Relaxed structures from a DFT study of interstitial H in amorphous Ga-Zn oxide (Ga:Zn = 1:5)

They can include metastable forms and reference structures, such as a clean host or a free molecule. Learned potentials proposed many of the starting structures, and made any amorphous part.

A periodic cell (Ga12HO78Zn60, charge +1), relaxed in r2SCAN:
151
Lattice="12.4633 0 0 0 12.4633 0 0 0 12.4633" pbc="T T T"
O 7.268 3.246 0.078
O 2.14 4.357 0.074
O 7.247 6.97 0.508
O 6.413 0 0.606
O 2.956 11.853 0.843
O 5.145 9.581 0.865
Zn 0.466 4.924 0.959
O 3.299 6.828 1.029
Zn 11.917 7.317 1.049
O 0.173 9.15 0.951
O 4.623 2.585 1.143
Zn 2.729 2.749 1.064
O 11.815 3.4 1.149
Zn 7.194 8.999 1.122
Zn 7.422 1.549 1.244
O 10.034 7.905 1.236
Zn 10.702 9.833 1.17
Zn 9.894 3.806 1.393
Zn 4.849 11.554 1.385
Zn 10.296 0.426 1.545
Ga 4.253 8.248 1.756
Zn 1.703 0.249 2.04
O 12.211 0.607 1.969
O 9.244 1.994 1.992
Zn 6.613 6.077 2.078
Zn 1.449 9.55 2.227
O 0.453 6.303 2.436
O 10.399 11.115 2.59
O 1.937 2.117 2.735
Zn 12.437 2.424 2.724
Zn 2.374 6.34 2.738
Zn 5.469 3.087 2.84
O 10.033 5.142 2.815
O 5.573 7.624 2.854
O 2.85 8.513 2.947
O 7.855 9.358 2.899
Zn 9.567 7.021 2.992
O 6.889 1.727 3.132
O 6.046 4.816 3.335
O 1.307 11.127 3.269
O 4.697 11.486 3.349
Zn 11.993 11.879 3.54
Zn 9.501 9.83 3.779
Zn 8.67 2.054 3.933
Zn 5.529 0.679 3.953
O 2.95 4.984 4.044
O 7.935 6.705 4.035
Ga 6.906 8.21 3.988
O 11.23 2.722 4.141
Zn 2.842 2.988 4.202
Zn 12.232 6.955 4.229
O 10.697 8.143 4.228
Zn 2.95 11.194 4.215
Ga 10.516 4.392 4.419
O 4.614 2.373 4.567
Zn 4.736 5.38 4.812
Zn 7.428 5.013 4.87
Zn 3.156 8.118 4.878
O 8.886 3.772 5.145
O 1.494 7.113 5.128
Zn 5.45 10.556 5.065
H 2.264 1.018 5.179
O 11.902 0.18 5.354
Zn 1.455 5.035 5.454
O 11.729 5.346 5.469
O 3.622 9.902 5.495
O 2.488 0.162 5.573
O 8.869 0.986 5.639
O 4.65 7.141 5.588
O 6.68 9.116 5.61
O 1.477 3.009 5.683
O 9.608 10.283 5.686
Zn 10.125 12.08 5.732
O 5.787 12.349 5.725
Zn 12.096 2.234 5.787
O 6.014 4.583 6.189
Zn 10.574 8.514 6.172
Zn 5.55 2.749 6.355
Zn 0.758 12.184 6.624
Zn 4.155 0.343 6.684
Zn 7.376 0.284 6.763
Zn 9.085 2.665 6.826
Ga 5.763 7.888 6.804
Zn 1.247 7.258 7.048
Zn 8.23 9.732 7.03
O 11.018 3.01 7.301
O 12.031 8.175 7.354
Zn 3.158 9.864 7.374
O 4.098 2.092 7.498
O 7.232 2.139 7.489
Zn 2.165 2.562 7.451
Zn 11.774 4.889 7.51
O 1.384 5.31 7.501
O 6.997 6.823 7.589
O 9.334 8.345 7.779
O 1.357 10.842 7.792
O 7.245 11.135 7.859
O 0.949 1.15 8.018
Zn 6.092 5.195 8.095
O 4.05 11.492 8.065
O 2.403 8.283 8.239
O 5.136 8.976 8.163
O 4.328 5.811 8.459
Zn 0.645 9.315 8.587
Ga 5.629 10.739 8.638
Ga 2.704 5.14 8.816
Zn 11.827 1.996 8.85
Zn 8.171 7.131 8.999
Zn 10.811 7.694 8.97
Zn 2.097 12.144 8.996
O 11.448 5.803 9.194
Zn 3.954 7.615 9.224
O 2.515 3.381 9.313
O 10.719 0.467 9.369
Zn 7.067 1.936 9.397
Zn 4.027 2.03 9.468
O 8.855 2.822 9.973
O 7.294 5.348 10.011
O 12.358 8.503 10.129
O 3.178 0.522 10.271
O 7.837 0.348 10.426
O 5.566 2.528 10.411
O 2.341 6.135 10.39
Zn 0.503 6.69 10.406
Ga 9.469 1.169 10.525
O 12.068 3.07 10.531
O 9.264 7.622 10.502
O 5.582 10.923 10.466
Zn 11.104 4.754 10.839
Zn 11.519 11.96 10.827
Zn 1.518 3.253 10.941
O 4.783 7.603 10.957
O 0.933 11.434 10.972
Ga 8.144 4.081 11.108
Zn 9.261 9.403 11.123
Zn 6.195 6.34 11.324
Zn 5.343 9.304 11.399
Ga 6.937 11.669 11.516
Zn 0.214 9.698 11.57
Ga 2.269 0.055 11.749
O 10.727 10.399 11.741
O 4.923 4.972 11.908
O 7.642 9.97 11.948
Ga 3.29 5.782 11.984
O 12.127 6.072 12.037
O 10.48 0.83 12.064
Ga 5.464 3.227 12.104
O 9.544 4.834 12.083
O 1.52 1.693 12.256
Zn 12.016 2.006 12.29
Zn 9.147 6.771 12.315

A periodic cell (Ga12HO78Zn60, charge +1), relaxed in HSE06:
151
Lattice="12.4633 0 0 0 12.4633 0 0 0 12.4633" pbc="T T T"
O 7.26 3.257 0.077
O 2.135 4.361 0.072
O 7.25 6.98 0.511
O 6.4 0.004 0.601
O 2.948 11.858 0.836
Zn 0.456 4.925 0.947
O 0.196 9.15 0.94
O 5.127 9.577 0.867
O 3.305 6.822 1.026
Zn 11.93 7.324 1.04
O 4.624 2.606 1.134
Zn 2.73 2.754 1.057
O 11.811 3.399 1.148
Zn 7.192 9.006 1.122
Zn 7.409 1.555 1.246
O 10.048 7.902 1.234
Zn 10.72 9.826 1.164
Zn 9.894 3.802 1.402
Zn 4.842 11.556 1.387
Zn 10.304 0.423 1.545
Ga 4.252 8.237 1.758
Zn 1.7 0.258 2.038
O 12.211 0.605 1.979
O 9.239 1.98 1.994
Zn 6.629 6.096 2.097
Zn 1.465 9.562 2.221
O 0.45 6.3 2.429
O 10.417 11.103 2.591
O 1.939 2.125 2.725
Zn 12.436 2.422 2.716
Zn 2.366 6.343 2.736
Zn 5.469 3.09 2.84
O 10.03 5.134 2.827
O 5.581 7.642 2.851
O 2.849 8.499 2.94
O 7.863 9.362 2.902
Zn 9.579 7.017 2.99
O 6.881 1.727 3.132
O 6.043 4.818 3.332
O 1.323 11.133 3.266
O 4.697 11.493 3.351
Zn 12.005 11.872 3.543
Zn 9.51 9.832 3.782
Zn 8.659 2.04 3.933
Zn 5.524 0.683 3.966
O 2.943 4.984 4.046
O 7.925 6.701 4.005
Ga 6.917 8.216 3.981
O 11.246 2.727 4.145
Zn 2.833 2.99 4.199
Zn 12.235 6.943 4.229
O 10.699 8.133 4.232
Zn 2.956 11.201 4.228
Ga 10.517 4.381 4.422
O 4.607 2.373 4.56
Zn 4.735 5.381 4.802
Zn 7.427 5.005 4.855
Zn 3.161 8.118 4.877
O 8.886 3.767 5.138
O 1.497 7.111 5.125
Zn 5.449 10.56 5.066
H 2.279 1.025 5.21
O 11.904 0.168 5.361
Zn 1.456 5.03 5.46
O 11.726 5.339 5.467
O 3.624 9.901 5.497
O 2.496 0.164 5.585
O 8.868 0.974 5.643
O 4.657 7.141 5.582
O 6.681 9.113 5.598
O 1.483 2.999 5.69
O 9.614 10.282 5.691
O 5.786 12.35 5.732
Zn 12.098 2.234 5.79
Zn 10.132 12.078 5.753
O 6.011 4.571 6.175
Zn 10.571 8.509 6.175
Zn 5.541 2.741 6.353
Zn 0.77 12.188 6.628
Zn 4.159 0.327 6.708
Zn 7.372 0.281 6.771
Zn 9.075 2.659 6.814
Ga 5.771 7.892 6.789
Zn 1.246 7.25 7.041
Zn 8.241 9.728 7.032
O 11.013 3.01 7.3
O 12.032 8.171 7.349
Zn 3.161 9.874 7.379
O 4.098 2.081 7.502
O 7.231 2.131 7.498
Zn 2.168 2.55 7.458
Zn 11.767 4.889 7.509
O 1.381 5.306 7.503
O 6.995 6.824 7.581
O 9.331 8.328 7.777
O 1.36 10.844 7.796
O 7.251 11.125 7.862
O 0.939 1.15 8.024
Zn 6.067 5.212 8.056
O 4.067 11.477 8.081
O 2.407 8.28 8.222
O 5.149 8.967 8.153
O 4.31 5.804 8.452
Zn 0.654 9.3 8.567
Ga 5.641 10.721 8.64
Zn 11.809 1.993 8.849
Ga 2.693 5.137 8.82
Zn 8.179 7.102 8.998
Zn 10.815 7.702 8.972
Zn 2.058 12.146 9.02
O 11.439 5.806 9.192
Zn 3.962 7.61 9.204
O 2.516 3.381 9.312
O 10.702 0.468 9.373
Zn 7.072 1.94 9.412
Zn 4.025 2.024 9.473
O 8.85 2.824 9.999
O 7.308 5.37 10.036
O 12.371 8.511 10.122
O 3.178 0.513 10.271
O 7.838 0.348 10.441
O 5.563 2.536 10.411
O 2.329 6.123 10.39
Zn 0.495 6.695 10.403
Ga 9.464 1.17 10.535
O 12.066 3.074 10.528
O 9.267 7.64 10.5
O 5.606 10.903 10.465
Zn 11.099 4.758 10.837
Zn 11.506 11.957 10.827
Zn 1.514 3.258 10.938
O 4.767 7.61 10.948
O 0.933 11.45 10.961
Ga 8.144 4.094 11.119
Zn 9.258 9.418 11.118
Zn 6.182 6.351 11.338
Zn 5.279 9.316 11.41
Ga 6.94 11.666 11.524
Zn 0.222 9.707 11.56
Ga 2.268 0.062 11.747
O 10.741 10.393 11.737
O 4.911 4.976 11.893
Ga 3.283 5.781 11.98
O 12.126 6.074 12.032
O 7.676 10.003 11.982
O 10.486 0.829 12.061
Ga 5.463 3.24 12.097
O 9.543 4.837 12.089
O 1.52 1.693 12.251
Zn 12.014 2.018 12.283
Zn 9.146 6.78 12.306

A periodic cell (Ga12HO78Zn60, charge -1), relaxed in r2SCAN:
151
Lattice="12.4633 0 0 0 12.4633 0 0 0 12.4633" pbc="T T T"
O 7.256 3.235 0.073
O 2.164 4.311 0.091
O 7.227 6.923 0.492
O 6.461 12.409 0.586
O 5.171 9.565 0.814
O 2.959 11.836 0.818
Zn 0.483 4.894 0.95
O 3.307 6.85 0.948
Zn 7.254 8.96 0.993
O 0.151 9.13 0.967
O 4.621 2.573 1.14
Zn 2.718 2.703 1.13
Zn 11.926 7.29 1.077
Zn 10.619 9.776 1.129
Zn 7.404 1.544 1.238
O 11.847 3.368 1.175
O 10.045 7.853 1.28
Zn 9.925 3.773 1.425
Zn 4.857 11.535 1.35
Zn 10.279 0.412 1.582
Ga 4.26 8.253 1.713
Zn 1.667 0.137 2.045
O 12.196 0.561 1.995
O 9.232 1.988 2.006
Zn 6.603 6.033 2.046
Zn 1.393 9.451 2.309
O 0.531 6.261 2.402
O 10.341 11.099 2.535
Zn 0.024 2.374 2.737
Zn 2.466 6.309 2.693
O 1.965 1.993 2.76
O 10.053 5.143 2.817
O 5.545 7.562 2.814
O 7.826 9.347 2.785
Zn 5.38 3.098 2.877
O 2.871 8.459 2.935
O 6.858 1.73 3.105
Zn 9.634 7.047 3.064
O 6.116 4.785 3.328
O 1.245 11.052 3.303
O 4.655 11.502 3.301
Zn 11.919 11.841 3.575
Zn 9.308 10.003 3.776
Zn 5.511 0.677 3.93
Zn 8.65 1.996 3.927
Ga 6.887 8.205 3.903
O 3.076 5.053 3.995
O 7.969 6.736 4.035
O 11.284 2.737 4.136
O 10.931 8.148 4.071
Zn 12.33 6.811 4.214
Zn 2.901 11.274 4.254
Ga 10.524 4.376 4.419
Zn 2.723 2.166 4.545
O 4.637 2.39 4.598
Zn 7.478 5.017 4.831
Zn 4.791 5.387 4.816
Zn 3.238 8.054 4.881
Zn 5.41 10.555 4.993
O 8.894 3.741 5.119
O 1.543 7.09 5.189
O 11.898 0.179 5.352
O 2.564 0.332 5.433
Zn 1.742 5.01 5.431
O 6.656 9.166 5.444
O 3.586 9.885 5.442
O 11.656 5.373 5.494
O 8.913 0.94 5.575
O 4.761 7.142 5.648
O 9.692 10.213 5.618
O 1.45 3.08 5.746
O 5.762 12.335 5.684
Zn 12.102 2.216 5.792
Zn 10.919 8.759 5.886
O 6.094 4.611 6.2
Zn 10.236 12.097 6.158
Zn 5.579 2.777 6.368
Zn 0.965 12.295 6.452
Zn 4.11 0.339 6.623
Zn 7.373 0.303 6.641
Ga 5.953 8.005 6.75
Zn 9.104 2.624 6.784
Zn 1.194 7.252 7.077
O 11.021 3.002 7.304
O 11.923 8.199 7.348
Zn 3.152 9.877 7.318
O 4.128 2.093 7.499
O 7.258 2.14 7.467
Zn 2.193 2.573 7.471
Zn 11.807 4.894 7.453
O 1.445 5.321 7.499
O 7.168 6.946 7.634
Zn 8.926 10.423 7.612
O 1.332 10.865 7.691
H 10.06 11.712 7.739
O 7.218 11.271 7.863
O 0.969 1.165 7.995
O 4.027 11.503 8.039
Zn 6.186 5.298 8.059
O 5.169 9.014 8.096
O 2.39 8.303 8.214
O 4.387 5.807 8.46
Zn 0.635 9.369 8.553
Ga 5.631 10.778 8.593
Zn 11.866 2.02 8.85
Ga 2.763 5.136 8.814
O 9.297 8.991 8.766
Zn 2.051 12.137 8.947
Zn 10.812 7.713 9.039
Zn 4.011 7.643 9.118
O 11.489 5.822 9.154
Zn 8.159 7.212 9.187
O 2.565 3.381 9.333
Zn 7.093 1.896 9.369
O 10.81 0.539 9.495
Zn 4.048 1.973 9.455
O 8.853 2.822 9.976
O 7.267 5.304 10.003
O 12.428 8.496 10.094
O 3.118 0.508 10.243
O 7.892 0.337 10.428
O 5.583 2.427 10.428
O 2.365 6.112 10.384
Zn 0.536 6.676 10.392
O 5.58 10.964 10.433
O 12.091 3.109 10.54
Ga 9.496 1.202 10.573
O 9.338 7.368 10.663
Zn 9.264 9.365 10.748
Zn 11.101 4.796 10.824
O 4.858 7.628 10.849
Zn 1.545 3.223 10.945
Zn 11.482 11.907 10.907
O 0.913 11.391 10.984
Ga 8.147 4.075 11.115
Zn 6.185 6.32 11.3
Zn 5.408 9.314 11.336
Ga 6.983 11.631 11.478
Zn 0.188 9.652 11.586
Ga 2.241 0.028 11.737
O 10.679 10.305 11.697
O 7.67 9.895 11.8
O 4.92 4.939 11.874
Ga 3.283 5.73 11.972
O 12.162 6.065 12.033
O 10.47 0.83 12.125
Ga 5.458 3.192 12.091
O 9.569 4.749 12.114
O 1.511 1.672 12.259
Zn 12.012 2.008 12.279
Zn 9.166 6.689 12.437

A periodic cell (Ga12HO78Zn60, charge -1), relaxed in HSE06:
151
Lattice="12.4633 0 0 0 12.4633 0 0 0 12.4633" pbc="T T T"
O 7.249 3.241 0.069
O 2.16 4.306 0.093
O 7.231 6.928 0.497
O 6.456 12.403 0.582
O 5.154 9.558 0.816
O 2.953 11.84 0.808
Zn 0.476 4.89 0.941
O 3.316 6.84 0.945
Zn 7.242 8.964 0.994
O 0.169 9.124 0.959
O 4.625 2.59 1.134
Zn 2.724 2.698 1.125
Zn 11.938 7.29 1.076
Zn 10.637 9.767 1.13
Zn 7.391 1.547 1.237
O 11.842 3.366 1.175
O 10.057 7.846 1.282
Zn 9.922 3.769 1.432
Zn 4.85 11.532 1.352
Zn 10.287 0.415 1.577
Ga 4.261 8.239 1.712
Zn 1.664 0.144 2.038
O 12.195 0.562 2.003
O 9.226 1.976 2.006
Zn 6.625 6.049 2.07
Zn 1.406 9.458 2.304
O 0.531 6.247 2.4
O 10.351 11.097 2.533
Zn 0.024 2.374 2.732
Zn 2.461 6.307 2.693
O 1.967 1.994 2.756
O 10.045 5.135 2.828
O 5.556 7.577 2.81
O 7.826 9.358 2.784
Zn 5.382 3.101 2.882
O 2.872 8.445 2.927
O 6.849 1.726 3.101
Zn 9.647 7.045 3.068
O 6.123 4.785 3.331
O 1.258 11.057 3.294
O 4.656 11.506 3.301
Zn 11.933 11.842 3.576
Zn 9.292 10.043 3.774
Zn 5.509 0.678 3.941
Zn 8.633 1.99 3.925
Ga 6.895 8.215 3.897
O 3.086 5.061 3.998
O 7.962 6.739 4.014
O 11.303 2.748 4.142
O 10.947 8.129 4.076
Zn 12.336 6.787 4.218
Zn 2.906 11.272 4.26
Ga 10.52 4.369 4.423
Zn 2.721 2.155 4.544
O 4.635 2.386 4.597
Zn 7.481 5.017 4.832
Zn 4.803 5.394 4.809
Zn 3.242 8.051 4.882
Zn 5.404 10.559 4.997
O 8.891 3.735 5.113
O 1.548 7.079 5.188
O 11.902 0.175 5.357
O 2.568 0.326 5.439
Zn 1.768 5.005 5.442
O 6.655 9.168 5.434
O 3.585 9.88 5.442
O 11.632 5.373 5.5
O 8.906 0.934 5.573
O 4.773 7.147 5.643
O 9.689 10.212 5.617
O 5.764 12.335 5.689
Zn 12.107 2.224 5.797
O 1.461 3.078 5.752
Zn 10.91 8.752 5.878
Zn 10.235 12.096 6.148
O 6.096 4.607 6.199
Zn 5.574 2.777 6.371
Zn 0.968 12.296 6.457
Zn 4.112 0.334 6.631
Zn 7.37 0.302 6.653
Ga 5.96 8.011 6.741
Zn 9.097 2.618 6.773
Zn 1.192 7.244 7.071
O 11.016 3 7.305
O 11.924 8.2 7.341
Zn 3.15 9.888 7.319
O 4.127 2.087 7.501
O 7.256 2.134 7.474
Zn 2.195 2.565 7.478
Zn 11.796 4.895 7.453
O 1.447 5.317 7.504
O 7.17 6.951 7.625
Zn 8.922 10.416 7.617
O 1.332 10.867 7.696
H 10.044 11.723 7.744
O 7.215 11.265 7.868
O 0.962 1.167 7.998
Zn 6.174 5.318 8.044
O 4.034 11.497 8.043
O 5.178 9.014 8.085
O 2.392 8.301 8.199
O 4.374 5.806 8.453
Zn 0.643 9.354 8.535
Ga 5.632 10.773 8.592
Zn 11.85 2.013 8.85
Ga 2.757 5.137 8.821
O 9.295 8.982 8.768
Zn 10.825 7.724 9.047
Zn 2.029 12.142 8.958
Zn 4.02 7.644 9.102
O 11.486 5.824 9.155
Zn 8.164 7.205 9.184
O 2.567 3.385 9.334
Zn 7.098 1.899 9.382
O 10.796 0.535 9.496
Zn 4.046 1.972 9.458
O 8.85 2.822 9.996
O 7.273 5.319 10.02
O 12.444 8.5 10.092
O 3.115 0.505 10.243
O 7.892 0.34 10.444
O 5.579 2.435 10.426
O 2.358 6.101 10.39
Zn 0.532 6.678 10.395
O 5.587 10.961 10.428
O 12.091 3.11 10.539
Ga 9.494 1.201 10.578
O 9.346 7.372 10.662
Zn 11.098 4.799 10.823
O 4.865 7.64 10.833
Zn 9.26 9.361 10.755
Zn 1.543 3.222 10.943
Zn 11.471 11.903 10.906
O 0.91 11.403 10.979
Ga 8.145 4.083 11.12
Zn 6.172 6.324 11.316
Zn 5.38 9.326 11.344
Ga 6.98 11.629 11.479
Zn 0.193 9.66 11.581
Ga 2.24 0.031 11.732
O 10.686 10.299 11.697
O 7.672 9.905 11.808
O 4.907 4.938 11.861
Ga 3.274 5.72 11.974
O 12.162 6.063 12.031
O 10.477 0.83 12.119
Ga 5.458 3.201 12.085
O 9.566 4.749 12.116
O 1.512 1.669 12.256
Zn 12.012 2.017 12.273
Zn 9.166 6.694 12.432

A periodic cell (Ga12O78Zn60), relaxed in r2SCAN:
150
Lattice="12.4633 0 0 0 12.4633 0 0 0 12.4633" pbc="T T T"
O 7.246 3.223 0.09
O 2.139 4.327 0.104
O 7.231 6.933 0.528
O 6.452 12.406 0.614
O 2.955 11.807 0.807
O 0.136 9.156 0.944
O 5.197 9.557 0.858
Zn 0.455 4.899 0.975
O 3.328 6.844 0.989
Zn 11.92 7.315 1.053
Zn 7.264 8.983 1.063
Zn 10.594 9.795 1.057
O 4.607 2.575 1.172
Zn 2.707 2.733 1.15
O 11.833 3.36 1.187
Zn 7.395 1.535 1.26
O 10.035 7.862 1.308
Zn 9.909 3.759 1.426
Zn 4.854 11.523 1.376
Zn 10.277 0.398 1.549
Ga 4.282 8.25 1.758
O 12.197 0.569 1.949
Zn 1.697 0.172 2.029
O 9.233 1.961 2.014
Zn 6.577 6.046 2.068
Zn 1.427 9.483 2.239
O 0.492 6.297 2.416
O 10.374 11.071 2.539
Zn 2.433 6.33 2.706
O 1.941 2.008 2.774
Zn 12.459 2.368 2.757
O 10.034 5.117 2.838
Zn 5.376 3.1 2.9
O 5.574 7.592 2.88
O 2.865 8.48 2.94
O 7.851 9.33 2.874
Zn 9.588 6.999 3.05
O 6.858 1.738 3.132
O 1.296 11.067 3.269
O 4.695 11.479 3.333
O 6.106 4.796 3.352
Zn 11.982 11.827 3.508
Zn 9.49 9.811 3.744
Zn 8.629 2.029 3.945
Zn 5.524 0.668 3.958
O 3.039 5.082 4.02
Ga 6.907 8.203 4.003
O 7.991 6.738 4.14
O 10.827 8.199 4.129
O 11.252 2.706 4.167
Zn 12.282 6.832 4.215
Zn 2.934 11.258 4.258
Ga 10.505 4.358 4.445
Zn 2.707 2.156 4.559
O 4.622 2.378 4.607
Zn 4.765 5.383 4.822
Zn 7.455 5.012 4.876
Zn 3.195 8.067 4.883
O 8.871 3.721 5.146
Zn 5.442 10.543 5.06
O 1.489 7.132 5.196
O 11.899 0.133 5.322
O 2.554 0.314 5.434
Zn 1.705 5.014 5.442
O 11.63 5.388 5.494
O 3.62 9.877 5.466
O 8.862 0.941 5.65
O 4.752 7.165 5.614
O 6.742 9.159 5.609
O 9.657 10.214 5.727
O 5.766 12.335 5.722
Zn 12.095 2.212 5.823
O 1.431 3.074 5.755
Zn 10.145 12.063 5.753
Zn 10.924 8.715 5.967
O 6.054 4.607 6.221
Zn 5.538 2.776 6.379
Zn 0.961 12.273 6.446
Zn 4.089 0.33 6.638
Zn 7.329 0.312 6.754
Zn 9.081 2.646 6.845
Ga 5.867 7.943 6.82
Zn 1.196 7.249 7.095
Zn 8.364 9.85 7.209
O 11 3.007 7.316
Zn 3.132 9.869 7.334
O 11.914 8.169 7.406
O 4.099 2.084 7.511
O 7.232 2.154 7.505
Zn 2.162 2.566 7.488
Zn 11.791 4.896 7.47
O 1.426 5.319 7.502
O 7.134 6.911 7.652
O 1.302 10.846 7.693
O 7.198 11.203 7.876
O 0.921 1.154 7.977
Zn 6.152 5.263 8.094
O 4.003 11.493 8.051
O 2.376 8.301 8.238
O 5.14 8.994 8.155
O 4.359 5.824 8.457
Zn 0.631 9.355 8.588
Ga 5.587 10.769 8.638
O 9.203 8.934 8.653
Ga 2.742 5.135 8.825
Zn 11.82 1.989 8.857
Zn 2.001 12.129 8.956
Zn 10.771 7.695 9.072
O 11.47 5.798 9.179
Zn 8.131 7.14 9.217
Zn 3.962 7.637 9.195
O 2.53 3.384 9.341
O 10.701 0.467 9.364
Zn 7.054 1.926 9.411
Zn 4.019 1.979 9.468
O 8.843 2.82 9.984
O 7.259 5.305 10.034
O 12.401 8.477 10.11
O 3.088 0.506 10.23
O 7.841 0.344 10.434
O 2.361 6.125 10.397
Zn 0.517 6.659 10.404
Ga 9.467 1.172 10.533
O 5.542 2.448 10.45
O 12.065 3.056 10.55
O 5.553 10.956 10.469
O 9.338 7.407 10.662
Zn 9.187 9.401 10.656
Zn 11.095 4.756 10.839
Zn 11.443 11.893 10.813
O 4.843 7.618 10.903
Zn 1.522 3.217 10.963
O 0.884 11.415 10.951
Ga 8.141 4.064 11.14
Zn 6.178 6.317 11.35
Zn 5.429 9.298 11.38
Ga 6.96 11.633 11.502
Zn 0.167 9.675 11.563
O 10.635 10.298 11.628
Ga 2.235 0.025 11.734
O 7.653 9.893 11.826
O 4.909 4.941 11.908
Ga 3.274 5.741 11.995
O 12.14 6.054 12.044
O 10.473 0.8 12.066
Ga 5.442 3.193 12.123
O 9.558 4.758 12.128
O 1.523 1.67 12.28
Zn 12.017 1.97 12.313
Zn 9.164 6.709 12.433

A periodic cell (Ga12HO78Zn60, charge +1), relaxed in r2SCAN:
151
Lattice="12.4633 0 0 0 12.4633 0 0 0 12.4633" pbc="T T T"
O 7.213 3.24 0.048
O 2.113 4.369 0.072
O 7.26 6.936 0.514
O 6.415 12.462 0.644
O 5.126 9.575 0.834
O 2.952 11.852 0.843
Zn 0.448 4.942 0.972
O 3.296 6.822 1.009
O 0.183 9.161 0.959
O 4.571 2.59 1.063
Zn 2.664 2.794 1.12
O 11.806 3.407 1.145
Zn 11.924 7.329 1.061
Zn 7.431 1.569 1.237
O 10.036 7.903 1.243
Zn 7.166 8.964 1.155
Zn 10.706 9.827 1.181
Zn 9.893 3.816 1.386
Zn 4.835 11.514 1.386
Zn 10.262 0.384 1.533
Ga 4.242 8.241 1.735
Zn 1.629 0.199 2
O 12.157 0.576 1.96
O 9.252 1.99 1.955
Zn 6.666 6.085 2.132
Zn 1.451 9.528 2.264
O 0.458 6.315 2.438
O 10.384 11.1 2.601
O 1.829 2.058 2.712
Zn 12.345 2.396 2.722
Zn 5.5 3.167 2.693
Zn 2.398 6.313 2.742
O 9.992 5.14 2.82
O 5.611 7.655 2.794
O 2.861 8.489 2.942
O 7.854 9.342 2.922
H 3.857 1.671 3.019
Zn 9.559 7.03 3.006
O 6.931 1.833 3.148
O 1.307 11.114 3.285
O 4.754 11.431 3.346
O 6.045 4.813 3.368
Zn 11.986 11.861 3.554
O 4.282 2.006 3.826
Zn 9.494 9.822 3.795
Zn 5.755 0.566 3.871
Zn 8.754 2.088 3.931
O 2.974 4.994 4.02
O 7.905 6.696 4.035
Ga 6.878 8.213 4.016
O 11.131 2.717 4.142
Zn 12.252 6.944 4.247
O 10.702 8.135 4.229
Zn 2.961 11.294 4.253
Ga 10.484 4.426 4.44
Zn 2.458 2.14 4.569
Zn 4.678 5.344 4.828
Zn 7.398 5.008 4.903
Zn 3.182 8.118 4.87
O 1.513 7.126 5.139
Zn 5.443 10.568 5.093
O 8.868 3.796 5.197
O 11.915 0.198 5.354
O 2.535 0.332 5.447
Zn 1.586 5.024 5.403
O 11.693 5.372 5.473
O 4.74 7.163 5.519
O 3.624 9.91 5.484
O 8.9 0.993 5.645
O 6.699 9.142 5.631
O 9.625 10.287 5.696
O 5.815 12.409 5.701
Zn 11.999 2.22 5.799
O 1.336 3.079 5.785
Zn 10.162 12.076 5.764
O 5.963 4.539 6.21
Zn 10.588 8.51 6.167
Zn 0.953 12.288 6.496
Zn 4.102 0.329 6.595
Zn 7.416 0.26 6.741
Ga 5.779 7.896 6.808
Zn 9.122 2.664 6.85
Zn 5.71 2.826 6.866
Zn 1.266 7.263 7.049
Zn 8.247 9.74 7.031
O 11.012 3.026 7.333
O 4.076 2.098 7.446
O 12.039 8.166 7.35
Zn 3.152 9.912 7.36
Zn 2.111 2.604 7.503
Zn 11.804 4.917 7.478
O 1.411 5.319 7.487
O 7.336 2.074 7.606
O 7.025 6.809 7.563
O 1.351 10.873 7.725
O 9.348 8.353 7.78
O 7.27 11.146 7.864
O 0.953 1.153 8.041
O 4.096 11.519 8.024
Zn 6.101 5.256 8.204
O 2.413 8.32 8.227
O 5.174 8.977 8.177
O 4.316 5.851 8.418
Zn 0.64 9.35 8.543
Ga 5.645 10.754 8.632
Ga 2.709 5.159 8.817
Zn 11.826 1.993 8.857
Zn 8.192 7.157 8.977
Zn 10.829 7.699 8.966
Zn 1.997 12.133 9.013
O 11.46 5.804 9.187
Zn 3.946 7.65 9.219
O 2.542 3.394 9.328
O 10.724 0.459 9.368
Zn 3.985 1.961 9.441
Zn 7.106 1.85 9.51
O 8.867 2.809 10.017
O 7.277 5.342 10.005
O 12.377 8.528 10.103
O 3.172 0.462 10.247
O 5.539 2.513 10.339
O 2.33 6.151 10.38
Zn 0.492 6.706 10.403
O 7.885 0.313 10.504
O 12.067 3.071 10.535
O 9.265 7.617 10.5
O 5.614 10.935 10.466
Ga 9.508 1.165 10.552
Zn 11.106 4.757 10.831
Zn 11.521 11.936 10.821
Zn 1.514 3.262 10.944
O 4.797 7.607 10.938
O 0.939 11.43 10.959
Ga 8.136 4.086 11.113
Zn 9.258 9.391 11.142
Zn 6.193 6.343 11.355
Zn 5.348 9.307 11.374
Zn 0.223 9.687 11.573
Ga 6.951 11.64 11.568
Ga 2.276 0.056 11.748
O 10.73 10.385 11.747
O 4.889 4.96 11.818
Ga 5.416 3.218 12.029
Ga 3.269 5.781 11.972
O 12.111 6.088 12.035
O 7.643 9.942 11.986
O 10.514 0.807 12.07
O 9.536 4.834 12.08
O 1.526 1.694 12.244
Zn 12.026 2.002 12.298
Zn 9.161 6.772 12.319
